Relaxed surfaces of GeTi3O8 (P2/m)

Miller indices refer to the conventional cell with roughly a = 9.1 Å, b = 2.9 Å, c = 4.5 Å, beta = 90.2°. A slab's termination, or an adsorbate's site, needn't be the most stable one. Unless it was free, the lattice is the bulk crystal's, which may come from another functional.

A (201) slab (4 Ge, 32 O and 12 Ti atoms), relaxed in r2SCAN:
48
Lattice="2.927 0 0 0 12.9253 0 0 0 26.9916" pbc="T T F"
O 0 0.036 7.274
O 0 6.415 7.369
Ti 1.463 12.915 8.342
Ti 1.463 6.437 8.445
O 1.463 2.034 8.515
O 1.463 4.381 8.497
O 1.463 8.484 8.473
O 1.463 10.919 8.482
Ge 0 3.219 8.832
Ti 0 9.677 8.841
O 0 0.004 9.828
O 0 6.448 9.885
O 0 3.241 10.604
O 0 9.654 10.645
Ti 0 0.006 11.645
Ge 0 6.469 11.694
O 1.463 7.697 11.844
O 1.463 11.61 11.845
O 1.463 1.251 11.861
O 1.463 5.246 11.858
Ti 1.463 3.264 11.984
Ti 1.463 9.686 12.042
O 0 3.257 13.136
O 0 9.649 13.228
O 0 6.48 13.764
O 0 12.872 13.855
Ti 1.463 6.443 14.95
Ti 1.463 12.865 15.008
O 1.463 1.953 15.131
O 1.463 4.518 15.146
O 1.463 8.432 15.147
O 1.463 10.883 15.134
Ti 0 3.197 15.347
Ge 0 9.66 15.298
O 0 6.475 16.347
O 0 12.888 16.388
O 0 9.681 17.107
O 0 3.2 17.163
Ti 0 6.452 18.151
Ge 0 12.91 18.159
O 1.463 1.17 18.477
O 1.463 5.21 18.51
O 1.463 7.645 18.519
Ti 1.463 9.692 18.547
O 1.463 11.748 18.494
Ti 1.463 3.214 18.649
O 0 9.714 19.622
O 0 3.168 19.718

A (20-1) slab (4 Ge, 32 O and 12 Ti atoms), relaxed in r2SCAN:
48
Lattice="2.927 0 0 0 12.8668 0 0 0 26.9333" pbc="T T F"
O 1.463 12.844 7.249
O 1.463 6.46 7.272
Ti 0 6.429 8.341
Ge 0 12.864 8.288
O 0 4.397 8.403
O 0 1.94 8.455
O 0 8.48 8.474
O 0 10.924 8.517
Ti 1.463 3.18 8.773
Ti 1.463 9.686 8.831
O 1.463 0.009 9.738
O 1.463 6.434 9.825
O 1.463 3.232 10.566
O 1.463 9.648 10.647
Ti 1.463 12.854 11.565
Ti 1.463 6.48 11.66
O 0 1.241 11.773
O 0 5.194 11.835
O 0 7.773 11.832
O 0 11.553 11.78
Ti 0 3.244 11.987
Ge 0 9.667 11.992
O 1.463 3.207 13.128
O 1.463 9.677 13.116
O 1.463 0.027 13.805
O 1.463 6.423 13.817
Ge 0 6.433 14.941
Ti 0 12.856 14.946
O 0 8.327 15.101
O 0 10.906 15.098
O 0 1.993 15.161
O 0 4.547 15.153
Ti 1.463 9.62 15.273
Ti 1.463 3.246 15.368
O 1.463 6.452 16.287
O 1.463 0.001 16.368
O 1.463 9.666 17.108
O 1.463 3.225 17.195
Ti 1.463 6.414 18.102
Ti 1.463 0.053 18.16
O 0 5.176 18.416
O 0 1.294 18.478
O 0 7.62 18.46
O 0 11.703 18.53
Ge 0 3.236 18.645
Ti 0 9.671 18.592
O 1.463 3.256 19.684
O 1.463 9.64 19.662

A (210) slab (5 Ge, 40 O and 15 Ti atoms), relaxed in r2SCAN:
60
Lattice="4.5555 0 0 -0.0414 10.8428 0 0 0 26.1022" pbc="T T F"
O 3.198 2.598 7.334
O 3.504 5.371 7.366
O 3.709 10.72 7.442
O 3.32 8.135 7.463
Ti 2.558 1.069 8.122
Ti 4.241 3.902 8.126
Ti 2.482 6.729 8.165
Ge 4.439 9.319 8.32
O 0.879 2.3 8.827
O 1.321 5.059 8.846
O 1.354 10.357 8.783
O 0.867 7.764 8.887
O 3.18 1.039 9.833
O 3.58 3.788 9.817
O 3.189 6.566 9.861
O 3.664 9.194 9.954
Ti 0.111 2.23 10.477
Ti 2.103 4.994 10.483
Ge -0.017 7.665 10.63
Ti 2.201 10.33 10.636
O 0.887 0.707 11.321
O 1.352 3.463 11.328
O 0.826 6.157 11.347
O 1.323 8.791 11.322
O 3.641 2.221 12.293
O 3.162 4.975 12.31
O 3.657 7.612 12.302
O 3.088 10.341 12.293
Ti 2.33 3.451 12.991
Ti 4.535 0.681 13.051
Ge 4.514 6.102 13.051
Ti 2.142 8.753 13.111
O 1.384 1.863 13.81
O 0.816 4.592 13.8
O 1.311 7.229 13.792
O 0.832 9.983 13.809
O 3.627 0.654 14.781
O 3.15 3.413 14.78
O 3.647 6.047 14.755
O 3.121 8.741 14.774
Ti 2.272 1.874 15.466
Ge 4.49 4.539 15.472
Ti 2.37 7.21 15.619
Ti 4.362 9.974 15.626
O 0.809 3.009 16.148
O 1.284 5.638 16.241
O 1.334 0.322 16.27
O 0.893 8.416 16.285
O 3.605 4.44 17.215
O 3.118 1.847 17.319
O 3.151 7.145 17.256
O 3.594 9.904 17.275
Ge 0.033 2.884 17.782
Ti 1.99 5.475 17.937
Ti 1.956 0.292 17.98
Ti 0.232 8.302 17.976
O 1.153 4.069 18.64
O 0.764 1.484 18.66
O 0.969 6.833 18.736
O 1.274 9.606 18.769

A (013) slab (8 Ge, 64 O and 24 Ti atoms), relaxed in r2SCAN:
96
Lattice="9.1268 0 0 0.0207 9.8923 0 0 0 24.4255" pbc="T T F"
O 5.125 4.097 7.213
O 3.34 6.163 7.24
O 1.591 9.093 7.222
O 6.473 9.186 7.179
O 3.405 1.226 7.32
O 8.262 1.396 7.288
O 0.722 4.284 7.369
O 7.982 6.173 7.431
Ti 2.305 7.534 7.834
Ti 4.485 2.55 7.92
Ge 0.017 2.768 7.893
Ti 6.954 7.541 7.896
Ti 7.161 0.418 8.424
Ti 4.403 5.286 8.429
Ti 2.29 0.325 8.489
Ge 9.012 5.306 8.702
O 5.491 6.864 8.734
O 5.967 1.872 8.751
O 1.284 1.969 8.811
O 0.945 6.879 8.859
O 3.3 8.572 8.913
O 3.509 3.643 8.992
O 8.056 3.693 8.959
O 7.963 8.572 9.016
O 3.288 1.225 10.119
O 1.242 4.537 10.067
O 5.943 4.52 10.109
O 3.51 6.142 10.113
O 5.496 9.426 10.066
O 0.968 9.487 10.098
O 7.911 1.202 10.18
O 8.158 6.212 10.164
Ti 4.551 7.749 10.338
Ge 0.041 7.859 10.296
Ti 2.266 2.803 10.355
Ti 6.857 2.825 10.359
Ti 4.63 0.491 11.349
Ge 9.126 0.506 11.443
Ti 2.154 5.465 11.381
Ti 6.808 5.452 11.417
O 0.912 2.176 11.546
O 5.505 2.187 11.487
O 5.9 7.117 11.507
O 1.269 7.152 11.478
O 3.632 8.724 11.626
O 8.231 8.753 11.627
O 7.808 3.75 11.679
O 3.142 3.794 11.65
O 1.298 9.741 12.747
O 0.875 4.738 12.799
O 5.474 4.767 12.799
O 5.964 9.697 12.775
O 3.58 1.412 12.938
O 8.173 1.423 12.88
O 7.837 6.339 12.948
O 3.207 6.374 12.918
Ge 9.086 3.092 12.983
Ti 2.299 8.039 13.008
Ti 6.952 8.026 13.044
Ti 4.455 3.107 13.076
Ti 2.228 0.773 14.066
Ti 6.819 0.796 14.071
Ge 9.065 5.632 14.13
Ti 4.555 5.742 14.087
O 1.175 2.397 14.245
O 5.797 2.374 14.306
O 8.138 4.004 14.328
O 0.949 7.28 14.261
O 5.597 7.35 14.312
O 3.163 8.971 14.317
O 3.61 4.065 14.36
O 7.864 8.954 14.358
O 1.143 4.919 15.409
O 5.598 9.849 15.434
O 5.806 4.919 15.512
O 1.05 9.798 15.467
O 7.802 1.63 15.614
O 8.161 6.613 15.567
O 3.118 1.727 15.675
O 3.615 6.627 15.692
Ge 0.094 8.185 15.723
Ti 6.795 3.274 15.937
Ti 1.924 3.181 16.002
Ti 4.703 8.205 15.997
Ge 9.068 0.831 16.533
Ti 4.601 1.049 16.506
Ti 2.153 5.95 16.53
Ti 6.801 5.957 16.592
O 1.124 7.318 16.995
O 0.824 2.203 17.137
O 5.68 2.373 17.105
O 8.384 9.208 17.057
O 2.633 4.306 17.246
O 7.515 4.398 17.203
O 5.766 7.328 17.186
O 3.981 9.394 17.213

A (100) slab (2 Ge, 16 O and 6 Ti atoms), relaxed in r2SCAN with the first 12 atoms held:
24
Lattice="2.927 0 0 0 4.5555 0 0 0 32.4109" pbc="T T F"
O 1.463 0.823 11.937
Ge 0 4.514 12.804
O 1.463 3.65 13.67
O 0 1.308 14.136
Ti 1.463 2.232 15.039
O 0 3.107 15.934
O 1.463 0.843 16.477
Ti 0 4.493 17.367
O 1.463 3.588 18.258
O 0 1.324 18.8
Ti 1.463 2.199 19.695
O 0 3.124 20.598
O 1.463 0.576 7.3
Ti 0 0.071 8.286
O 1.463 3.445 9.072
O 0 1.278 9.683
Ti 1.463 2.282 10.547
O 0 3.153 11.451
O 1.463 0.774 21.065
Ge 0 4.482 21.93
O 1.463 3.536 22.765
O 0 1.108 23.317
Ti 1.463 2.259 24.118
O 0 2.745 25.106

A (011) slab (5 Ge, 40 O and 15 Ti atoms), relaxed in r2SCAN:
60
Lattice="5.4148 0 0 -0.0348 9.1267 0 0 0 26.0827" pbc="T T F"
O 2.636 3.181 7.37
O 5.355 3.576 7.383
O 2.64 7.943 7.421
O 5.267 8.297 7.427
Ti 3.894 4.307 8.144
Ti 1.146 7.207 8.111
Ti 1.198 2.428 8.174
Ge 3.847 9.008 8.3
O 4.943 1.325 8.817
O 2.264 5.466 8.802
O 4.977 6.001 8.803
O 2.324 0.878 8.906
O 1.072 3.148 9.839
O 3.79 3.653 9.834
O 1.069 7.808 9.853
O 3.717 8.227 9.933
Ti 2.195 4.69 10.469
Ti 4.898 6.756 10.48
Ge 2.234 0.007 10.62
Ti 4.933 2.174 10.614
O 0.715 0.851 11.34
O 3.375 1.333 11.314
O 0.672 5.449 11.312
O 3.391 5.961 11.318
O 4.908 3.117 12.262
O 2.202 3.674 12.291
O 4.913 7.751 12.326
O 2.141 8.245 12.28
Ti 3.278 2.256 13.034
Ti 0.651 4.545 13.041
Ti 3.439 6.835 13.048
Ge 0.633 9.109 13.041
O 4.575 0.845 13.803
O 1.803 1.339 13.757
O 4.515 5.416 13.791
O 1.809 5.973 13.82
O 0.587 8.24 14.742
O 3.326 3.13 14.764
O 0.63 3.641 14.771
O 3.342 7.757 14.769
Ti 1.783 6.916 15.468
Ge 4.482 9.084 15.463
Ti 1.818 2.335 15.602
Ti 4.521 4.4 15.613
O 2.999 0.864 16.15
O 0.233 1.282 16.23
O 2.927 5.437 16.248
O 0.23 5.943 16.244
O 4.393 8.213 17.177
O 1.739 3.09 17.28
O 4.452 3.625 17.281
O 1.774 7.766 17.265
Ge 2.869 0.083 17.783
Ti 2.822 4.783 17.939
Ti 0.104 6.662 17.909
Ti 0.156 1.883 17.972
O 1.45 0.794 18.655
O 4.077 1.148 18.661
O 1.362 5.514 18.7
O 4.081 5.909 18.713

A (213) slab (8 Ge, 64 O and 24 Ti atoms), relaxed in r2SCAN:
96
Lattice="9.8923 0 0 -4.7151 9.527 0 0 0 25.8455" pbc="T T F"
O 0.836 1.266 7.174
O 3.658 2.904 7.782
O 3.442 0.053 7.933
O -1.218 3.007 7.904
Ti 2.42 1.579 7.959
O 1.301 7.798 8.04
O 5.73 4.671 8.258
Ti -0.362 1.559 8.59
O 7.996 0.499 8.668
Ti 7.278 3.847 8.744
Ge -0.047 8.617 8.713
O 0.557 5.385 8.791
Ti 2.173 6.439 9.088
Ti 4.516 3.654 9.204
O 1.41 2.146 9.4
O 6.227 2.562 9.448
O 3.811 7.076 9.401
O -1.26 7.465 9.415
O 2.91 4.548 9.748
O -4.226 9.04 9.659
O 5.326 0.1 9.997
O -2 4.918 10.08
Ge -2.692 8.275 10.144
Ti 7.192 0.929 10.2
Ti -0.245 5.644 10.317
O 8.734 1.981 10.544
O 3.797 2.31 10.647
O 1.363 6.813 10.704
Ge 4.577 7.896 10.82
Ti 2.175 3.187 10.906
O 6.248 6.982 10.87
O 0.406 4.12 11.154
O 3.005 8.882 11.184
O 5.35 4.608 11.302
O -1.935 9.342 11.28
Ti 4.561 0.745 11.696
Ti 7.031 5.403 11.874
O 6.159 1.504 11.976
O -1.206 6.36 12.017
O 1.204 1.929 12.099
O 3.722 6.704 12.061
Ti -0.477 2.739 12.194
Ge 2.073 7.609 12.325
O 5.347 8.921 12.422
O 7.692 3.748 12.509
O 0.413 8.51 12.515
O 2.728 4.121 12.564
Ti 4.408 5.01 12.789
Ti 1.867 0.264 13.056
O 3.547 1.154 13.281
O 8.475 1.526 13.337
O 1.147 6.291 13.33
O 6.104 5.88 13.424
Ge -0.514 7.192 13.521
Ti 6.752 2.536 13.651
O 5.071 3.345 13.746
O -2.162 8.097 13.785
O 2.766 8.442 13.829
O 0.116 3.77 13.87
Ti 4.42 9.398 13.972
Ti 1.714 4.529 14.15
O 0.924 0.666 14.544
O 3.494 5.459 14.566
O 5.869 1.154 14.691
O -1.446 5.92 14.661
Ti 4.099 2.087 14.94
Ge -3.017 6.905 15.026
O 5.203 7.819 14.975
O 0.196 7.988 15.141
O 2.478 2.964 15.199
O 7.433 3.293 15.301
Ti 1.804 9.157 15.529
Ti -0.918 4.345 15.646
Ge 4.251 6.526 15.702
O 8.274 0.356 15.766
O 0.949 5.174 15.848
O 3.364 0.726 16.098
O 5.786 5.761 16.187
O 0.048 2.712 16.397
O 4.864 3.129 16.446
O 2.819 7.336 16.43
O -2.251 7.725 16.444
Ti 1.759 1.621 16.642
Ti -0.614 8.362 16.758
Ti 8.888 1.428 17.102
Ge 1.606 6.185 17.132
O 1.002 9.417 17.054
O -1.722 4.776 17.178
Ti 6.637 3.715 17.255
O 0.544 0.604 17.588
O 0.259 7.003 17.806
O 7.492 2.267 17.941
Ti 3.855 3.695 17.886
O 2.832 5.222 17.913
O 2.617 2.37 18.063
O 5.439 4.009 18.672

A (610) slab (8 Ge, 64 O and 24 Ti atoms), relaxed in r2SCAN:
96
Lattice="4.5555 0 0 -0.0414 19.7919 0 0 0 24.4832" pbc="T T F"
O 1.738 0.658 7.16
O 0.55 5.743 7.226
O 3.304 3.66 7.255
O 1.682 10.738 7.293
O 3.609 18.374 7.285
O 3.426 8.692 7.386
O 0.697 15.525 7.396
O 3.375 13.693 7.473
Ti 2.291 2.269 7.846
Ti 4.465 7.316 7.917
Ti 2.337 12.338 7.934
Ge -0.014 17.039 7.902
Ti 4.347 4.582 8.435
Ti 2.469 19.33 8.391
Ti 2.345 9.62 8.576
O 0.913 3.021 8.746
Ge 4.435 14.51 8.75
O 1.298 17.852 8.753
O 3.319 1.261 8.931
O 1.305 8.003 8.851
O 0.898 12.925 8.896
O 3.459 6.254 8.975
O 3.32 11.278 9.047
O 3.494 16.123 9.025
O 0.922 0.456 10.095
O 3.483 3.742 10.124
O 1.315 5.422 10.132
O 0.914 10.322 10.126
O 1.248 15.226 10.097
O 3.244 18.569 10.134
O 3.295 8.713 10.234
O 3.553 13.6 10.215
Ge 0.001 11.945 10.329
Ti 4.515 2.142 10.36
Ti 2.247 7.11 10.386
Ti 2.241 16.957 10.38
Ti 2.176 4.491 11.429
Ti 2.162 14.292 11.433
Ti 0.017 19.297 11.366
O 1.298 2.795 11.527
Ge -0.018 9.402 11.479
O 1.24 12.638 11.514
O 0.907 17.612 11.522
O 3.602 1.18 11.649
O 0.88 7.729 11.563
O 3.195 6.166 11.703
O 3.622 11.044 11.665
O 3.124 15.991 11.678
O 1.349 0.218 12.805
O 0.851 5.165 12.818
O 1.278 10.043 12.78
O 0.87 15.029 12.835
O 3.592 8.48 12.921
Ti 2.311 1.917 13.05
O 3.233 3.571 12.969
Ge 4.491 6.807 13.005
O 3.175 13.414 12.956
O 3.524 18.389 12.962
Ti 2.296 11.718 13.054
Ti 4.415 16.704 13.118
Ti 2.226 9.099 14.097
Ti 4.513 14.067 14.123
Ti 2.19 19.044 14.103
Ge 4.472 4.263 14.155
O 1.177 7.496 14.249
O 0.919 2.609 14.268
O 1.188 17.431 14.35
O 3.225 0.983 14.386
O 3.559 5.887 14.357
O 3.157 10.787 14.351
O 0.99 12.467 14.36
O 3.55 15.753 14.388
O 1.153 4.931 15.436
O 0.979 0.086 15.458
O 1.013 9.955 15.508
O 3.575 3.284 15.587
O 3.167 8.206 15.632
O 1.154 14.948 15.553
Ge 0.038 1.699 15.733
O 3.559 13.188 15.737
O 3.133 18.149 15.73
Ti 2.128 6.589 15.907
Ti 0.125 11.627 16.049
Ti 1.962 16.671 16.092
Ti 2.136 3.871 16.549
Ti 0.008 8.893 16.567
Ti 2.182 13.94 16.638
Ge 4.446 18.961 16.581
O 1.097 2.516 17.011
O 3.776 0.684 17.087
O 1.046 7.517 17.097
O 2.791 5.471 17.19
O 1.169 12.549 17.229
O 0.822 17.627 17.198
O 3.923 10.466 17.258
O 2.735 15.551 17.323

A (21-1) slab (5 Ge, 40 O and 15 Ti atoms), relaxed in r2SCAN:
60
Lattice="5.4148 0 0 2.2156 10.3601 0 0 0 28.2423" pbc="T T F"
O 1.655 7.359 7.301
Ti 6.944 7.651 8.876
O 5.422 4.164 9.523
O 3.272 8.977 9.491
O 6.168 9.448 9.535
O 0.648 1.492 9.624
O 5.182 7.033 9.621
O 2.696 3.584 9.771
Ti 3.843 4.964 9.901
O 2.44 6.334 9.96
Ge 2.245 10.295 10.017
Ti 1.085 3.085 10.512
Ti 4.725 8.432 10.647
O 3.805 5.215 11.707
O 5.165 0.066 11.775
O 4.79 10.1 11.837
O 4.861 2.651 11.891
O 1.061 4.735 11.882
Ti 2.079 6.325 11.852
O 3.393 7.99 11.957
O 6.11 7.535 12.148
Ge 3.734 1.159 12.175
O 2.272 2.278 12.214
Ti 4.947 4.228 12.926
Ti 3.362 9.484 13.143
O 2.183 6.347 13.85
O 3.728 1.187 13.967
O 1.08 0.816 14.138
Ge 2.25 2.331 14.121
O 3.421 3.845 14.104
O 4.899 5.909 14.085
Ti 6.066 7.511 14.121
O 7.232 9.113 14.157
O 0.773 3.474 14.276
O 4.533 8.675 14.392
Ti 3.354 5.537 15.099
Ti 4.969 0.433 15.316
O 2.229 2.383 16.028
Ge 0.767 3.502 16.067
O 6.021 7.487 16.094
O 3.323 7.032 16.285
O 5.054 2.01 16.351
O 1.926 4.922 16.405
Ti 4.637 8.696 16.39
O 5.655 10.286 16.36
O 4.751 4.595 16.467
O 2.911 9.807 16.535
Ti 1.992 6.59 17.595
Ti 3.416 1.576 17.73
Ge 4.472 4.726 18.225
O 4.277 8.687 18.282
Ti 2.873 10.058 18.342
O 1.805 1.077 18.471
O 3.853 3.169 18.618
O 6.949 7.988 18.621
O 4.493 0.497 18.72
O 5.963 5.574 18.707
O 3.444 6.045 18.751
Ti 5.187 7.37 19.366
O 5.061 7.662 20.941

A (11-1) slab (5 Ge, 40 O and 15 Ti atoms), relaxed in r2SCAN with the first 23 atoms held:
60
Lattice="5.4148 0 0 -1.617 9.4472 0 0 0 27.6237" pbc="T T F"
O 3.399 7.255 11.787
O 0.68 6.73 11.92
Ti -0.46 3.431 12.043
O 3.768 0.237 12.108
O -0.502 9.244 12.262
Ge 2.25 1.272 12.622
O 3.385 2.748 12.983
O 0.732 2.307 13.137
Ti 3.344 8.56 13.202
O 2.203 5.262 13.325
O -0.515 4.736 13.458
Ti 0.651 6.314 13.812
O 1.817 7.892 14.166
O -0.902 7.366 14.299
Ti 3.372 4.067 14.422
O 2.186 0.874 14.487
O 4.948 0.433 14.641
Ge 0.668 1.908 15.001
O 1.803 3.384 15.362
O 4.565 2.943 15.516
Ti 1.762 9.197 15.581
O 0.621 5.898 15.704
O 3.317 5.372 15.837
O -0.038 8.248 7.351
O 2.614 8.456 7.486
O 0.722 1.456 8.031
Ge -1.313 9.208 8.029
Ti 1.304 7.594 8.457
O -0.037 4.098 8.552
O 2.661 3.575 8.68
Ti 3.858 4.874 9.148
Ti 1.085 2.824 9.256
O 2.301 6.17 9.431
O -0.396 6.707 9.403
O 1.103 8.792 9.81
O 3.677 9.117 9.8
Ge 3.847 0.726 10.411
O 4.921 2.172 10.516
O 2.301 1.703 10.733
Ti -0.545 7.807 10.836
O 1.043 4.126 11.045
O 3.777 4.645 10.963
Ti 2.1 5.604 11.345
Ti -0.897 6.822 16.165
O 0.186 8.498 16.525
O 2.853 7.986 16.639
O 0.613 1.47 16.878
Ti 1.972 4.523 17.033
O 3.39 1.029 17.095
Ge 4.514 2.498 17.249
O 3.171 3.503 17.905
O 0.313 3.796 17.891
Ti 1.694 0.11 18.003
O -1.06 6.571 18.082
O 1.801 5.916 18.344
Ti 2.78 7.77 18.441
O -1.42 9.101 18.897
Ti 0.056 5.382 19.029
O 1.276 8.612 19.027
O -0.214 5.261 20.621
